Relaxed structures from a DFT study of the aqueous cleavage of the Si-Si bond of Si(SiH3)2F-SiH3 (a cluster model of silicon) by F⁻; 3 further explicit waters

They can include metastable forms and fragments. Learned potentials proposed many of the starting structures.

The reactants' complex (2 F, 15 H, 3 O and 4 Si atoms, charge -1, singlet), relaxed in B3LYP-D4 in a continuum of water:
24
pbc="F F F"
F -0.458 -1.551 -3.05
Si 0.152 -0.981 -1.593
Si -0.902 1.11 -1.362
Si 2.466 -0.822 -1.965
Si -0.508 -2.6 -0.028
F -0.249 0.999 2.447
O 1.181 -0.16 0.7
O 0.021 3.534 1.931
O -2.773 0.398 2.476
H -1.46 1.52 -2.681
H -2.028 1.049 -0.393
H 0.048 2.16 -0.914
H 2.921 0.592 -1.894
H 3.23 -1.614 -0.967
H 2.806 -1.342 -3.319
H -1.279 -3.685 -0.7
H 0.673 -3.224 0.625
H -1.374 -2.009 1.022
H 1.737 -0.792 1.177
H 0.609 0.279 1.406
H 0.105 3.588 0.968
H -0.082 2.56 2.118
H -3.035 0.366 1.544
H -1.802 0.624 2.451

The products' complex (2 F, 15 H, 3 O and 4 Si atoms, charge -1, singlet), relaxed in B3LYP-D4 in a continuum of water:
24
pbc="F F F"
F -1.4 -2.635 -0.459
Si -0.238 -1.287 -0.363
Si -0.494 -1.02 -2.69
Si -1.661 -0.289 1.229
Si -0.29 2.897 -1.141
F 0.944 0.037 -0.273
O 2.056 1.112 1.945
O 1.883 -1.601 2.778
O 0.968 -2.339 0.212
H 0.414 -0.024 -3.327
H -0.273 -2.318 -3.396
H -1.887 -0.602 -3.022
H -1.984 -1.257 2.319
H -1.134 0.94 1.886
H -2.966 0.084 0.608
H 0.883 2.596 -1.994
H 0.122 3.007 0.277
H -0.876 4.193 -1.572
H 1.633 0.803 1.113
H 1.388 1.677 2.361
H 1.982 -0.635 2.638
H 1.589 -1.923 1.898
H 0.658 -3.255 0.265
H -1.318 1.84 -1.293

An intermediate (2 F, 15 H, 3 O and 4 Si atoms, charge -1, singlet), relaxed in B3LYP-D4 in a continuum of water:
24
pbc="F F F"
F 1.84 1.203 2.562
Si 0.965 0.275 1.378
Si -0.298 -1.003 2.883
Si 2.824 -0.725 0.353
Si -0.057 2.086 0.288
F -0.051 -0.816 0.019
O -2.752 -0.874 -0.425
O 0.116 -0.69 -2.635
O -2.361 0.47 -2.904
H -1.758 -0.789 2.677
H -0.041 -2.458 2.691
H -0.008 -0.69 4.312
H 2.739 -2.211 0.419
H 4.122 -0.329 0.971
H 2.897 -0.359 -1.09
H -1.541 2.006 0.381
H 0.347 3.406 0.853
H 0.287 2.105 -1.161
H -2.754 -0.391 -1.279
H -1.803 -0.881 -0.177
H 0.878 -0.135 -2.858
H 0.123 -0.743 -1.648
H -1.434 0.127 -2.889
H -2.278 1.418 -2.721

An intermediate (2 F, 15 H, 3 O and 4 Si atoms, charge -1, singlet), relaxed in B3LYP-D4 in a continuum of water:
24
pbc="F F F"
F 1.997 -1.919 0.651
Si 0.879 -1.28 -0.393
Si -1.159 -2.29 0.14
Si 1.54 0.93 -0.781
Si -1.384 0.075 -2.452
F 1.369 -2.078 -1.76
O 0.098 -0.077 2.045
O -1.895 1.434 0.707
O 2.311 1.412 2.913
H -0.912 -3.385 1.131
H -1.722 -2.938 -1.076
H -2.175 -1.389 0.724
H 2.89 1.149 -0.166
H 1.703 1.154 -2.242
H 0.643 1.961 -0.218
H -2.836 -0.328 -2.677
H -1.414 1.411 -3.184
H -0.754 -0.761 -3.553
H 0.833 0.494 2.357
H -0.595 0.533 1.717
H -2.761 1.063 0.937
H -1.665 0.995 -0.147
H 2.923 1.514 2.166
H 2.086 2.322 3.163

A reactant or product on its own (2 F, 6 H and 3 Si atoms, singlet), relaxed in B3LYP-D4 in a continuum of water:
11
pbc="F F F"
F 0.91 0.989 1.767
Si 0.67 0.075 0.439
F 2.112 -0.649 0.212
Si 0.292 1.518 -1.384
Si -0.909 -1.588 0.98
H 1.452 2.432 -1.536
H -0.944 2.298 -1.127
H 0.124 0.7 -2.611
H -2.196 -0.929 1.316
H -0.42 -2.374 2.141
H -1.09 -2.474 -0.197
